Relaxed surfaces of FeTeAs (P21/c)

Miller indices refer to the conventional cell with roughly a = 6.2 Å, b = 6.1 Å, c = 6.2 Å, beta = 114.1°. A slab's termination, or an adsorbate's site, needn't be the most stable one. Unless it was free, the lattice is the bulk crystal's, which may come from another functional.

A (100) slab (8 As, 8 Fe and 8 Te atoms), relaxed in r2SCAN:
24
Lattice="6.1018 0 0 0 6.2268 0 0 0 23.8414" pbc="T T F"
Te 5.336 3.067 7.084
Te 3.817 6.18 7.084
Fe 6.098 0.814 7.949
Fe 3.054 3.927 7.949
As 2.165 1.771 8.233
As 0.886 4.884 8.233
As 5.184 1.385 9.914
As 3.969 4.498 9.914
Fe 3.095 2.369 10.3
Fe 6.058 5.482 10.3
Te 2.27 0.052 11.049
Te 0.781 3.166 11.049
Te 3.832 2.483 12.792
Te 5.32 5.597 12.792
Fe 3.007 0.167 13.541
Fe 0.044 3.28 13.541
As 0.918 1.151 13.927
As 2.133 4.264 13.927
As 3.937 0.765 15.608
As 5.216 3.878 15.608
Fe 0.003 1.721 15.893
Fe 3.047 4.835 15.893
Te 2.285 2.582 16.758
Te 0.766 5.695 16.758

A (001) slab (8 As, 8 Fe and 8 Te atoms), relaxed in r2SCAN:
24
Lattice="6.1018 0 0 0 6.2018 0 0 0 24.1004" pbc="T T F"
Te 0.805 3.11 7.131
As 2.103 0.043 7.48
Fe 3.03 2.052 7.76
Fe 0.136 5.356 8.1
As 5.197 1.243 8.216
Te 3.869 4.394 8.306
Te 2.244 1.827 10.054
As 0.918 4.913 10.156
Fe 6.034 0.803 10.402
Fe 2.995 4.122 10.862
As 3.948 0.018 11.119
Te 5.32 3.116 11.264
Te 0.782 0.541 12.837
As 2.154 3.638 12.981
Fe 3.107 5.736 13.239
Fe 0.068 2.853 13.699
As 5.184 4.945 13.945
Te 3.858 1.829 14.047
Te 2.233 5.464 15.795
As 0.905 2.413 15.885
Fe 5.966 4.502 16.001
Fe 3.072 1.604 16.34
As 3.999 3.613 16.621
Te 5.296 0.546 16.97

A (010) slab (8 As, 8 Fe and 8 Te atoms), relaxed in r2SCAN:
24
Lattice="6.2018 0 0 -2.5456 5.6827 0 0 0 25.2159" pbc="T T F"
Te 3.034 2.084 7.141
As -1.256 4.817 7.123
Fe 0.81 1.114 8.123
Fe 2.939 4.508 8.19
Te 0.562 3.607 8.726
As 4.883 0.926 8.934
As 3.644 3.75 10.183
Te 1.808 0.759 10.322
Fe 4.117 1.661 11.028
Fe -0.471 4.028 11.139
Te 1.845 4.919 11.862
As 0.022 1.923 11.985
As -1.251 4.764 13.231
Te 3.118 2.078 13.354
Fe 0.802 1.186 14.077
Fe 2.844 4.502 14.188
Te 0.536 3.601 14.894
As 4.917 0.909 15.033
As 3.611 3.768 16.282
Te 1.835 0.766 16.49
Fe 4.212 1.667 17.026
Fe -0.463 3.955 17.093
As 0.017 1.975 18.093
Te 1.762 4.925 18.075

A (11-1) slab (12 As, 12 Fe and 12 Te atoms), relaxed in r2SCAN:
36
Lattice="6.7573 0 0 -3.3557 8.0271 0 0 0 25.7829" pbc="T T F"
As 1.785 4.165 7.18
Te -1.725 4.861 7.326
Te 3.345 1.446 8.077
As 0.085 1.717 8.519
Fe 0.302 3.964 8.852
Fe 5.361 0.122 9.042
Fe 3.095 4.056 8.971
Fe -1.966 7.966 8.995
As 3.317 6.304 9.536
Te 0.107 6.481 9.497
Te 5.108 3.646 10.558
As 1.65 3.672 10.73
As 5.109 1.001 11.112
Te 1.645 1.01 11.247
Te 3.312 6.207 12.271
As 0.078 6.35 12.274
Fe 3.62 0.592 12.836
Fe -0.264 0.657 12.947
Fe 1.426 4.57 12.89
Fe -1.426 4.706 12.893
As -0.078 2.927 13.509
Te 3.445 3.069 13.512
Te 1.711 0.24 14.536
As 5.004 0.249 14.671
As -1.65 5.605 15.053
Te 1.65 5.631 15.225
As 3.441 2.973 16.247
Te -0.107 2.796 16.286
Fe 4.752 1.127 16.741
Fe 1.966 1.31 16.788
Fe 3.662 5.22 16.812
Fe -0.302 5.313 16.931
As -0.085 7.56 17.264
Te 3.412 7.831 17.706
Te 1.725 4.415 18.457
As -1.785 5.111 18.603
